Relaxed crystal structures

Hf4NiSi (P4/mcc), relaxed in r2SCAN:
{"group": "P4/mcc", "cell": {"a": 6.48, "c": 5.207}, "sites": [["Hf", "8m", 0.1555, 0.3352, 0], ["Ni", "2a", 0, 0, 0.25], ["Si", "2c", 0.5, 0.5, 0.25]]}

HfSe (P-6m2), relaxed in r2SCAN:
{"group": "P-6m2", "cell": {"a": 3.515, "c": 3.613}, "sites": [["Hf", "1a", 0, 0, 0], ["Se", "1d", "1/3", "2/3", 0.5]]}

HfNb2Mo (Immm), relaxed in r2SCAN:
{"group": "Immm", "cell": {"a": 3.293, "b": 4.716, "c": 9.394}, "sites": [["Hf", "2a", 0, 0, 0], ["Nb", "4j", 0.5, 0, 0.2677], ["Mo", "2c", 0.5, 0.5, 0]]}

Hf4CoBi2 (I4/mcm), relaxed in r2SCAN:
{"group": "I4/mcm", "cell": {"a": 11.019, "c": 5.154}, "sites": [["Hf", "16k", 0.0815, 0.195, 0], ["Co", "4a", 0, 0, 0.25], ["Bi", "8h", 0.1392, 0.6392, 0]]}
